Relaxed surfaces of Zr3SiO (Cmcm)

Miller indices refer to the conventional cell with roughly a = 3.5 Å, b = 11.1 Å, c = 8.5 Å. A slab's termination, or an adsorbate's site, needn't be the most stable one. Unless it was free, the lattice is the bulk crystal's, which may come from another functional.

A (110) slab (6 O, 6 Si and 18 Zr atoms), relaxed in RPBE:
30
Lattice="5.8596 0 0 0 8.5581 0 0 0 24.189" pbc="T T F"
Si 1.875 2.14 7.682
Zr 0.827 4.749 7.695
Zr 0.827 8.089 7.695
Zr 4.148 6.419 8.595
O 4.801 4.307 8.774
O 4.801 8.53 8.774
Zr 5.357 2.14 8.985
Si 1.667 6.419 9.584
Zr 2.74 0.494 9.838
Zr 2.74 3.785 9.838
Zr 5.706 4.755 10.918
Zr 5.706 8.082 10.918
Si 0.974 2.14 11.22
Zr 3.112 6.419 11.901
O 3.721 0 12.095
O 3.721 4.279 12.095
Zr 4.329 2.14 12.288
Si 0.608 6.419 12.969
Zr 1.735 0.476 13.271
Zr 1.735 3.803 13.271
Zr 4.701 4.773 14.351
Zr 4.701 8.064 14.351
Si 5.774 2.14 14.605
Zr 2.084 6.419 15.204
O 2.64 0.028 15.415
O 2.64 4.251 15.415
Zr 3.293 2.14 15.594
Zr 0.755 0.47 16.494
Zr 0.755 3.81 16.494
Si 5.566 6.419 16.507

A (110) slab with H added as an adsorbate (1 H, 12 O, 12 Si and 36 Zr atoms), relaxed in RPBE with the first 32 atoms held:
61
Lattice="5.8596 8.5581 0 -5.8596 8.5581 0 0 0 24.189" pbc="T T F"
Zr 0.827 4.749 6.445
Zr -5.033 8.089 6.445
Zr 0.827 8.089 6.445
Si -3.985 10.698 6.432
Si 1.875 10.698 6.432
Zr 0.827 13.307 6.445
Zr -1.712 6.419 7.345
Zr 4.148 6.419 7.345
O -1.059 4.307 7.524
O -1.059 8.53 7.524
O 4.801 8.53 7.524
O -1.059 12.865 7.524
Zr -0.502 2.14 7.735
Zr -0.502 10.698 7.735
Si -4.192 6.419 8.334
Si 1.667 6.419 8.334
Zr -3.12 9.052 8.588
Zr 2.74 9.052 8.588
Zr -3.12 12.343 8.588
Zr 2.74 12.343 8.588
Zr -0.153 4.755 9.668
Zr -0.153 8.082 9.668
Zr -0.153 13.313 9.668
Zr -0.153 16.64 9.668
Si 0.974 2.14 9.97
Si 0.974 10.698 9.97
Zr -2.748 6.419 10.651
Zr 3.112 6.419 10.651
O -2.139 4.279 10.845
O -2.139 8.558 10.845
O 3.721 8.558 10.845
O -2.139 12.837 10.845
Zr -1.527 10.698 11.034
Zr 4.34 10.698 11.052
Si 0.605 6.414 11.717
Si 0.605 14.981 11.717
Zr 1.733 3.793 12.027
Zr -4.126 9.044 12.027
Zr 1.738 9.029 12.013
Zr 1.739 12.366 12.013
Zr -1.16 4.772 13.115
Zr -1.159 8.068 13.102
Zr 4.7 8.065 13.115
Zr -1.159 13.328 13.102
Si -0.061 10.698 13.349
Si -0.099 2.14 13.397
Zr -3.779 6.414 13.948
Zr 2.081 6.423 13.948
O 2.664 4.262 14.155
O -3.196 8.575 14.155
O 2.634 8.586 14.17
O 2.634 12.81 14.17
Zr -2.538 10.698 14.347
Zr 3.259 10.698 14.34
Zr 0.807 3.836 15.257
Si -0.307 6.4 15.254
Zr -5.053 9.002 15.256
Zr 0.744 9.018 15.25
Zr 0.745 12.377 15.25
Si -0.307 14.995 15.253
H -3.967 10.698 15.952

A (110) slab with H added as an adsorbate (1 H, 12 O, 12 Si and 36 Zr atoms), relaxed in RPBE with the first 32 atoms held:
61
Lattice="5.8596 8.5581 0 -5.8596 8.5581 0 0 0 24.189" pbc="T T F"
Zr 0.827 4.749 6.445
Zr -5.033 8.089 6.445
Zr 0.827 8.089 6.445
Si -3.985 10.698 6.432
Si 1.875 10.698 6.432
Zr 0.827 13.307 6.445
Zr -1.712 6.419 7.345
Zr 4.148 6.419 7.345
O -1.059 4.307 7.524
O -1.059 8.53 7.524
O 4.801 8.53 7.524
O -1.059 12.865 7.524
Zr -0.502 2.14 7.735
Zr -0.502 10.698 7.735
Si -4.192 6.419 8.334
Si 1.667 6.419 8.334
Zr -3.12 9.052 8.588
Zr 2.74 9.052 8.588
Zr -3.12 12.343 8.588
Zr 2.74 12.343 8.588
Zr -0.153 4.755 9.668
Zr -0.153 8.082 9.668
Zr -0.153 13.313 9.668
Zr -0.153 16.64 9.668
Si 0.974 2.14 9.97
Si 0.974 10.698 9.97
Zr -2.748 6.419 10.651
Zr 3.112 6.419 10.651
O -2.139 4.279 10.845
O -2.139 8.558 10.845
O 3.721 8.558 10.845
O -2.139 12.837 10.845
Zr -1.527 10.698 11.041
Zr 4.329 10.698 11.043
Si 0.609 6.406 11.722
Si 0.609 14.989 11.722
Zr 1.738 3.796 12.029
Zr -4.122 9.041 12.029
Zr 1.732 9.021 12.006
Zr 1.732 12.374 12.006
Zr -1.169 4.767 13.107
Zr -1.154 8.058 13.09
Zr 4.691 8.07 13.106
Zr -1.154 13.337 13.09
Si -0.044 10.698 13.346
Si -0.108 2.14 13.367
Zr -3.771 6.422 13.956
Zr 2.089 6.415 13.956
O 2.649 4.243 14.176
O -3.211 8.594 14.176
O 2.632 8.578 14.163
O 2.632 12.818 14.163
Zr -2.514 10.698 14.33
Zr 3.231 10.698 14.297
Si -0.278 6.384 15.246
Zr 0.733 9.014 15.246
Zr 0.732 12.381 15.246
Si -0.278 15.011 15.245
Zr 0.795 3.74 15.289
Zr -5.064 9.096 15.289
H 0.523 2.14 16.541
